Relaxed structures from a DFT study of Ti at the Σ3 (111)[1-10] symmetric tilt grain boundary in fcc Ir

They can include metastable forms and reference structures, such as a clean host or a free molecule. Learned potentials proposed many of the starting structures, and made any amorphous part.

A periodic cell (Ir143Ti), relaxed in r2SCAN with the first 12 atoms held:
144
Lattice="8.1564 -4.7091 0 8.1564 4.7091 0 0 0 26.646" pbc="T T T"
Ir 6.118 -3.532 0
Ir 8.836 -3.532 0
Ir 2.04 -1.177 0
Ir 4.758 -1.177 0
Ir 7.477 -1.177 0
Ir 10.196 -1.177 0
Ir 12.914 -1.177 0
Ir 3.399 1.177 0
Ir 6.117 1.177 0
Ir 8.836 1.177 0
Ir 11.555 1.177 0
Ir 7.477 3.532 0
Ir 3.399 -1.963 2.228
Ir 6.118 -1.962 2.228
Ir 8.838 -1.963 2.23
Ir 11.556 -1.963 2.23
Ir 2.04 0.393 2.23
Ir 4.761 0.391 2.232
Ir 7.477 0.392 2.228
Ir 10.197 0.394 2.231
Ir 12.916 0.392 2.228
Ir 15.632 0.391 2.231
Ir 6.119 2.747 2.228
Ir 8.837 2.746 2.228
Ir 4.758 -2.747 4.438
Ir 7.477 -2.748 4.435
Ir 10.196 -2.747 4.443
Ir 0.679 -0.392 4.435
Ir 3.399 -0.392 4.435
Ir 6.12 -0.394 4.442
Ir 8.837 -0.393 4.435
Ir 11.554 -0.392 4.435
Ir 14.272 -0.394 4.441
Ir 4.758 1.962 4.435
Ir 7.477 1.962 4.438
Ir 10.196 1.964 4.441
Ir 7.468 -1.173 6.644
Ir 12.926 -1.172 6.643
Ir 10.197 3.52 6.643
Ir 6.123 -3.53 6.664
Ir 8.84 -3.532 6.665
Ir 4.754 -1.176 6.664
Ir 10.198 -1.181 6.665
Ir 3.398 1.178 6.664
Ir 6.115 1.18 6.664
Ir 8.837 1.172 6.664
Ir 11.557 1.171 6.664
Ir 7.483 3.533 6.664
Ir 7.483 -4.316 8.892
Ir 6.12 -1.961 8.887
Ir 8.845 -1.967 8.893
Ir 11.55 -1.967 8.893
Ir 2.04 0.399 8.893
Ir 4.756 0.394 8.892
Ir 7.476 0.39 8.887
Ir 10.198 0.387 8.892
Ir 12.917 0.39 8.888
Ir 6.119 2.749 8.887
Ir 8.84 2.746 8.888
Ir 11.554 2.745 8.887
Ir 4.76 -2.748 11.094
Ir 7.503 -2.748 11.094
Ti 10.198 -2.749 11.131
Ir 0.694 -0.373 11.095
Ir 3.387 -0.373 11.094
Ir 6.12 -0.394 11.094
Ir 8.85 -0.415 11.094
Ir 11.545 -0.415 11.095
Ir 14.275 -0.393 11.094
Ir 4.735 1.962 11.095
Ir 7.479 1.961 11.094
Ir 10.197 1.962 11.094
Ir 6.119 -3.533 13.32
Ir 8.828 -3.54 13.315
Ir 2.042 -1.176 13.32
Ir 4.761 -1.18 13.32
Ir 7.483 -1.181 13.319
Ir 10.198 -1.167 13.315
Ir 12.914 -1.18 13.32
Ir 3.412 1.17 13.315
Ir 6.121 1.176 13.32
Ir 8.838 1.176 13.32
Ir 11.558 1.176 13.32
Ir 7.48 3.53 13.32
Ir 10.197 -2.748 15.536
Ir 4.759 -2.748 15.552
Ir 7.478 -2.743 15.554
Ir 3.396 -0.397 15.554
Ir 6.117 -0.393 15.554
Ir 8.833 -0.396 15.554
Ir 11.562 -0.395 15.554
Ir 14.278 -0.393 15.553
Ir 4.761 1.967 15.554
Ir 7.478 1.961 15.552
Ir 10.197 1.959 15.553
Ir 8.841 4.312 15.554
Ir 7.478 -4.317 17.762
Ir 6.117 -1.962 17.763
Ir 8.838 -1.963 17.758
Ir 11.554 -1.963 17.758
Ir 2.04 0.393 17.758
Ir 4.757 0.393 17.762
Ir 7.476 0.392 17.763
Ir 10.196 0.391 17.762
Ir 12.916 0.392 17.763
Ir 6.119 2.748 17.762
Ir 8.837 2.746 17.763
Ir 11.555 2.745 17.762
Ir 6.118 -3.533 19.984
Ir 8.838 -3.532 19.984
Ir 2.04 -1.178 19.985
Ir 4.759 -1.179 19.984
Ir 7.478 -1.178 19.985
Ir 10.197 -1.178 19.984
Ir 12.915 -1.178 19.985
Ir 3.4 1.177 19.984
Ir 6.119 1.177 19.984
Ir 8.838 1.177 19.984
Ir 11.556 1.177 19.984
Ir 7.478 3.53 19.984
Ir 4.759 -2.748 22.207
Ir 7.479 -2.747 22.208
Ir 10.197 -2.748 22.207
Ir 0.681 -0.393 22.208
Ir 3.399 -0.393 22.208
Ir 6.118 -0.393 22.206
Ir 8.837 -0.394 22.208
Ir 11.556 -0.393 22.208
Ir 14.275 -0.393 22.207
Ir 4.759 1.962 22.208
Ir 7.478 1.962 22.207
Ir 10.197 1.962 22.207
Ir 7.477 -4.317 24.416
Ir 3.398 -1.962 24.416
Ir 6.117 -1.962 24.416
Ir 8.836 -1.962 24.417
Ir 11.555 -1.962 24.417
Ir 2.039 0.393 24.417
Ir 4.758 0.393 24.416
Ir 7.476 0.392 24.416
Ir 10.196 0.393 24.416
Ir 12.914 0.393 24.416
Ir 6.117 2.747 24.416
Ir 8.836 2.747 24.416

A periodic cell (Ir143Ti), relaxed in r2SCAN with the first 12 atoms held:
144
Lattice="8.1564 -4.7091 0 8.1564 4.7091 0 0 0 26.646" pbc="T T T"
Ir 6.118 -3.532 0
Ir 8.836 -3.532 0
Ir 2.04 -1.177 0
Ir 4.758 -1.177 0
Ir 7.477 -1.177 0
Ir 10.196 -1.177 0
Ir 12.914 -1.177 0
Ir 3.399 1.177 0
Ir 6.117 1.177 0
Ir 8.836 1.177 0
Ir 11.555 1.177 0
Ir 7.477 3.532 0
Ir 7.479 -4.317 2.229
Ir 3.399 -1.962 2.23
Ir 6.119 -1.963 2.23
Ir 8.837 -1.964 2.229
Ir 11.555 -1.963 2.229
Ir 2.039 0.393 2.229
Ir 4.758 0.392 2.23
Ir 7.477 0.392 2.23
Ir 10.196 0.392 2.23
Ir 12.915 0.392 2.23
Ir 6.118 2.747 2.23
Ir 8.837 2.747 2.229
Ir 4.758 -2.747 4.437
Ir 7.478 -2.748 4.439
Ir 10.196 -2.748 4.438
Ir 0.68 -0.392 4.438
Ir 3.402 -0.395 4.442
Ir 6.117 -0.393 4.437
Ir 8.837 -0.39 4.441
Ir 11.556 -0.393 4.437
Ir 14.272 -0.394 4.441
Ir 4.759 1.962 4.437
Ir 7.478 1.961 4.437
Ir 10.196 1.962 4.437
Ir 6.121 -3.533 6.66
Ir 8.838 -3.533 6.669
Ir 2.039 -1.176 6.659
Ir 4.759 -1.178 6.664
Ir 7.48 -1.18 6.66
Ir 10.195 -1.18 6.66
Ir 12.916 -1.178 6.664
Ir 3.398 1.177 6.659
Ir 6.119 1.177 6.661
Ir 8.838 1.176 6.663
Ir 11.556 1.176 6.661
Ir 7.479 3.533 6.659
Ir 7.482 -4.317 8.893
Ir 6.106 -1.956 8.861
Ir 8.838 -1.966 8.893
Ir 11.571 -1.955 8.861
Ir 2.039 0.393 8.893
Ir 4.756 0.395 8.888
Ir 7.477 0.387 8.888
Ir 10.199 0.386 8.888
Ir 12.919 0.395 8.888
Ir 6.125 2.747 8.888
Ir 8.838 2.729 8.861
Ir 11.552 2.748 8.888
Ir 7.489 -2.754 11.121
Ir 10.186 -2.753 11.12
Ir 4.763 -2.746 11.094
Ir 0.68 -0.381 11.12
Ir 3.394 -0.39 11.099
Ir 6.119 -0.397 11.094
Ir 8.838 -0.4 11.099
Ir 11.556 -0.398 11.095
Ir 14.281 -0.39 11.099
Ir 4.755 1.964 11.095
Ir 7.482 1.964 11.095
Ir 10.193 1.964 11.095
Ir 6.127 -3.536 13.322
Ti 8.839 -3.533 13.322
Ir 2.041 -1.172 13.323
Ir 4.759 -1.178 13.323
Ir 7.485 -1.183 13.322
Ir 10.193 -1.181 13.322
Ir 12.918 -1.178 13.322
Ir 3.395 1.173 13.323
Ir 6.12 1.176 13.322
Ir 8.838 1.175 13.322
Ir 11.558 1.175 13.322
Ir 7.479 3.536 13.322
Ir 7.49 -2.755 15.525
Ir 10.187 -2.753 15.524
Ir 0.681 -0.382 15.524
Ir 3.395 -0.39 15.546
Ir 8.838 -0.4 15.546
Ir 14.282 -0.39 15.546
Ir 10.194 1.963 15.55
Ir 4.764 -2.746 15.551
Ir 6.119 -0.398 15.551
Ir 11.557 -0.398 15.55
Ir 4.756 1.964 15.55
Ir 7.483 1.964 15.55
Ir 7.48 -4.316 17.752
Ir 6.105 -1.955 17.785
Ir 8.837 -1.965 17.752
Ir 11.571 -1.955 17.785
Ir 2.038 0.394 17.752
Ir 4.756 0.396 17.757
Ir 7.476 0.387 17.757
Ir 10.198 0.387 17.757
Ir 12.919 0.396 17.757
Ir 6.124 2.748 17.757
Ir 8.838 2.73 17.785
Ir 11.551 2.748 17.757
Ir 6.121 -3.533 19.986
Ir 8.838 -3.533 19.977
Ir 2.039 -1.176 19.986
Ir 4.758 -1.177 19.981
Ir 7.479 -1.18 19.986
Ir 10.195 -1.179 19.986
Ir 12.916 -1.178 19.982
Ir 3.398 1.177 19.986
Ir 6.119 1.177 19.985
Ir 8.838 1.176 19.982
Ir 11.556 1.176 19.985
Ir 7.479 3.533 19.986
Ir 4.759 -2.747 22.209
Ir 7.479 -2.748 22.207
Ir 10.196 -2.748 22.207
Ir 0.681 -0.392 22.207
Ir 3.402 -0.395 22.204
Ir 6.118 -0.393 22.209
Ir 8.838 -0.39 22.204
Ir 11.557 -0.393 22.209
Ir 14.272 -0.395 22.204
Ir 4.76 1.962 22.208
Ir 7.479 1.961 22.209
Ir 10.197 1.961 22.208
Ir 7.478 -4.316 24.417
Ir 3.398 -1.962 24.416
Ir 6.118 -1.962 24.416
Ir 8.836 -1.963 24.417
Ir 11.555 -1.962 24.416
Ir 2.039 0.393 24.417
Ir 4.758 0.393 24.416
Ir 7.477 0.392 24.416
Ir 10.196 0.392 24.416
Ir 12.915 0.393 24.416
Ir 6.118 2.747 24.416
Ir 8.836 2.747 24.416

A slab (Ir143Ti), relaxed in r2SCAN with the first 12 atoms held:
144
Lattice="8.1564 -4.7091 0 8.1564 4.7091 0 0 0 37.32" pbc="T T F"
Ir 6.118 -3.532 19.77
Ir 8.836 -3.532 19.77
Ir 2.04 -1.178 19.77
Ir 4.759 -1.178 19.77
Ir 7.477 -1.178 19.77
Ir 10.196 -1.178 19.77
Ir 12.915 -1.178 19.77
Ir 3.399 1.177 19.77
Ir 6.118 1.177 19.77
Ir 8.837 1.177 19.77
Ir 11.556 1.177 19.77
Ir 7.477 3.531 19.77
Ir 6.128 -3.532 6.517
Ir 8.829 -3.521 6.516
Ir 4.75 -1.183 6.508
Ir 7.469 -1.188 6.517
Ir 10.196 -1.167 6.508
Ir 12.92 -1.187 6.517
Ir 3.404 1.189 6.517
Ir 6.105 1.178 6.516
Ir 8.853 1.188 6.492
Ir 11.537 1.188 6.492
Ir 7.486 3.527 6.506
Ir 10.194 3.511 6.492
Ti 10.194 1.963 8.6
Ir 7.476 -2.747 8.683
Ir 10.194 -2.749 8.68
Ir 3.384 -0.419 8.668
Ir 6.118 -0.39 8.68
Ir 8.852 -0.367 8.668
Ir 11.538 -0.368 8.67
Ir 14.271 -0.391 8.678
Ir 4.757 1.962 8.683
Ir 7.505 1.963 8.67
Ir 12.884 1.965 8.67
Ir 8.849 4.292 8.67
Ir 7.477 -4.318 10.875
Ir 6.116 -1.962 10.875
Ir 8.837 -1.961 10.875
Ir 11.554 -1.962 10.875
Ir 2.039 0.382 10.874
Ir 4.757 0.391 10.875
Ir 7.486 0.398 10.874
Ir 10.195 0.4 10.877
Ir 12.906 0.397 10.874
Ir 6.118 2.747 10.875
Ir 8.844 2.743 10.876
Ir 11.548 2.744 10.877
Ir 6.116 -3.531 13.105
Ir 8.837 -3.535 13.105
Ir 4.768 -1.173 13.124
Ir 7.48 -1.176 13.105
Ir 10.197 -1.188 13.124
Ir 12.913 -1.177 13.105
Ir 3.399 1.174 13.105
Ir 6.12 1.178 13.105
Ir 8.839 1.178 13.105
Ir 11.554 1.178 13.105
Ir 7.469 3.536 13.124
Ir 10.196 3.529 13.105
Ir 7.476 -2.747 15.331
Ir 10.195 -2.744 15.327
Ir 0.68 -0.392 15.336
Ir 3.397 -0.392 15.336
Ir 6.114 -0.394 15.327
Ir 8.835 -0.391 15.336
Ir 11.555 -0.392 15.336
Ir 14.276 -0.394 15.327
Ir 4.758 1.962 15.331
Ir 7.477 1.961 15.336
Ir 10.195 1.962 15.327
Ir 12.914 1.962 15.336
Ir 7.475 -4.316 17.542
Ir 3.398 -1.962 17.542
Ir 6.118 -1.961 17.542
Ir 8.836 -1.963 17.542
Ir 11.555 -1.963 17.543
Ir 2.039 0.395 17.54
Ir 4.759 0.393 17.542
Ir 7.474 0.391 17.54
Ir 10.195 0.393 17.543
Ir 12.916 0.391 17.54
Ir 6.116 2.748 17.542
Ir 8.836 2.747 17.542
Ir 7.475 -4.316 22.002
Ir 3.396 -1.961 22.002
Ir 6.115 -1.961 22.002
Ir 8.834 -1.961 22.002
Ir 11.553 -1.961 22.001
Ir 2.037 0.393 22.001
Ir 4.756 0.394 22.001
Ir 7.475 0.394 22.001
Ir 10.194 0.394 22.002
Ir 12.912 0.393 22.001
Ir 6.115 2.748 22.002
Ir 8.834 2.748 22.002
Ir 4.756 -2.746 24.211
Ir 7.475 -2.746 24.211
Ir 10.194 -2.746 24.211
Ir 0.678 -0.392 24.211
Ir 3.397 -0.392 24.211
Ir 6.116 -0.391 24.211
Ir 8.835 -0.392 24.211
Ir 11.553 -0.392 24.211
Ir 14.272 -0.391 24.211
Ir 4.756 1.963 24.211
Ir 7.475 1.963 24.211
Ir 10.194 1.963 24.211
Ir 6.117 -3.532 26.442
Ir 8.836 -3.532 26.442
Ir 2.039 -1.177 26.442
Ir 4.758 -1.177 26.442
Ir 7.476 -1.177 26.442
Ir 10.195 -1.177 26.442
Ir 12.914 -1.177 26.442
Ir 3.398 1.177 26.442
Ir 6.117 1.177 26.442
Ir 8.836 1.177 26.442
Ir 11.555 1.177 26.442
Ir 7.476 3.532 26.442
Ir 7.475 -4.316 28.649
Ir 3.397 -1.961 28.649
Ir 6.116 -1.961 28.649
Ir 8.835 -1.961 28.648
Ir 11.553 -1.961 28.649
Ir 2.038 0.393 28.649
Ir 4.756 0.393 28.648
Ir 7.475 0.393 28.649
Ir 10.194 0.393 28.649
Ir 12.913 0.393 28.648
Ir 6.116 2.748 28.649
Ir 8.835 2.748 28.649
Ir 4.757 -2.746 30.819
Ir 7.475 -2.746 30.82
Ir 10.194 -2.746 30.82
Ir 0.678 -0.392 30.819
Ir 3.397 -0.392 30.819
Ir 6.116 -0.392 30.82
Ir 8.835 -0.392 30.819
Ir 11.554 -0.392 30.819
Ir 14.273 -0.392 30.82
Ir 4.757 1.963 30.82
Ir 7.475 1.963 30.819
Ir 10.194 1.963 30.82

A slab (Ir143Ti), relaxed in r2SCAN with the first 12 atoms held:
144
Lattice="8.1564 -4.7091 0 8.1564 4.7091 0 0 0 37.32" pbc="T T F"
Ir 6.118 -3.532 19.77
Ir 8.836 -3.532 19.77
Ir 2.04 -1.178 19.77
Ir 4.759 -1.178 19.77
Ir 7.477 -1.178 19.77
Ir 10.196 -1.178 19.77
Ir 12.915 -1.178 19.77
Ir 3.399 1.177 19.77
Ir 6.118 1.177 19.77
Ir 8.837 1.177 19.77
Ir 11.556 1.177 19.77
Ir 7.477 3.531 19.77
Ir 6.117 -3.532 6.502
Ir 8.836 -3.532 6.502
Ir 2.039 -1.177 6.502
Ir 4.758 -1.177 6.502
Ir 7.477 -1.177 6.502
Ir 10.195 -1.177 6.502
Ir 12.914 -1.177 6.502
Ir 3.398 1.177 6.502
Ir 6.117 1.177 6.502
Ir 8.836 1.177 6.502
Ir 11.555 1.177 6.502
Ir 7.477 3.532 6.502
Ir 4.758 -2.747 8.672
Ir 7.476 -2.747 8.672
Ir 10.195 -2.747 8.672
Ir 0.679 -0.392 8.672
Ir 3.398 -0.393 8.672
Ir 6.117 -0.393 8.672
Ir 8.836 -0.392 8.672
Ir 11.555 -0.392 8.672
Ir 14.273 -0.392 8.672
Ir 4.758 1.962 8.672
Ir 7.476 1.962 8.672
Ir 10.195 1.962 8.672
Ir 7.477 -4.317 10.88
Ir 3.399 -1.962 10.879
Ir 6.118 -1.962 10.879
Ir 8.836 -1.962 10.879
Ir 11.555 -1.962 10.879
Ir 2.039 0.392 10.879
Ir 4.758 0.392 10.879
Ir 7.477 0.392 10.879
Ir 10.196 0.392 10.88
Ir 12.915 0.392 10.879
Ir 6.118 2.747 10.879
Ir 8.836 2.747 10.879
Ir 6.118 -3.533 13.108
Ir 8.837 -3.532 13.107
Ir 2.04 -1.178 13.108
Ir 4.759 -1.178 13.108
Ir 7.478 -1.178 13.108
Ir 10.196 -1.178 13.107
Ir 12.915 -1.178 13.108
Ir 3.399 1.177 13.107
Ir 6.118 1.177 13.108
Ir 8.837 1.177 13.108
Ir 11.556 1.177 13.108
Ir 7.478 3.531 13.108
Ir 4.758 -2.747 15.331
Ir 7.476 -2.747 15.332
Ir 10.195 -2.747 15.33
Ir 0.68 -0.393 15.331
Ir 3.398 -0.393 15.331
Ir 6.117 -0.392 15.331
Ir 8.836 -0.393 15.332
Ir 11.555 -0.393 15.331
Ir 14.274 -0.392 15.332
Ir 4.758 1.962 15.331
Ir 7.476 1.962 15.331
Ir 10.195 1.962 15.332
Ir 7.477 -4.317 17.542
Ir 3.398 -1.962 17.542
Ir 6.117 -1.962 17.542
Ir 8.836 -1.962 17.541
Ir 11.555 -1.962 17.54
Ir 2.039 0.392 17.54
Ir 4.758 0.393 17.542
Ir 7.476 0.392 17.542
Ir 10.195 0.392 17.542
Ir 12.914 0.392 17.541
Ir 6.117 2.747 17.542
Ir 8.836 2.747 17.542
Ir 3.396 -1.96 22
Ir 6.115 -1.961 22
Ir 8.836 -1.962 22
Ir 11.551 -1.962 22
Ir 2.037 0.396 22
Ir 4.759 0.392 22.005
Ir 7.475 0.393 22
Ir 10.193 0.398 22.004
Ir 12.911 0.393 22
Ir 15.627 0.392 22.004
Ir 6.114 2.748 22
Ir 8.834 2.749 22
Ir 4.756 -2.746 24.204
Ir 7.476 -2.746 24.21
Ir 10.193 -2.746 24.222
Ir 0.678 -0.389 24.21
Ir 3.396 -0.389 24.211
Ir 6.116 -0.392 24.213
Ir 8.835 -0.393 24.21
Ir 11.551 -0.393 24.21
Ir 14.271 -0.392 24.213
Ir 4.753 1.963 24.211
Ir 7.475 1.964 24.204
Ir 10.194 1.964 24.213
Ir 6.121 -3.523 26.443
Ir 4.747 -1.176 26.443
Ir 7.464 -1.17 26.418
Ir 12.926 -1.169 26.417
Ir 6.11 1.186 26.443
Ir 8.831 1.169 26.443
Ir 11.558 1.169 26.443
Ir 7.485 3.533 26.443
Ir 10.194 3.518 26.417
Ir 8.837 -3.53 26.452
Ir 10.194 -1.179 26.452
Ir 3.396 1.179 26.451
Ir 6.117 -1.951 28.638
Ir 7.467 0.388 28.638
Ir 12.92 0.388 28.638
Ir 8.843 2.745 28.638
Ir 11.542 2.745 28.638
Ir 6.112 2.759 28.638
Ir 7.48 -4.312 28.66
Ir 8.854 -1.973 28.694
Ir 11.53 -1.973 28.696
Ir 2.036 0.419 28.696
Ir 4.75 0.397 28.66
Ir 10.193 0.387 28.66
Ir 7.464 -2.765 30.815
Ir 4.753 -2.745 30.828
Ir 3.418 -0.388 30.815
Ir 6.124 -0.396 30.822
Ir 8.845 -0.373 30.815
Ir 11.538 -0.37 30.816
Ir 14.261 -0.396 30.822
Ir 4.764 1.943 30.815
Ir 7.472 1.965 30.828
Ir 10.192 1.975 30.822
Ir 8.809 4.32 30.816
Ti 10.191 -2.745 30.903
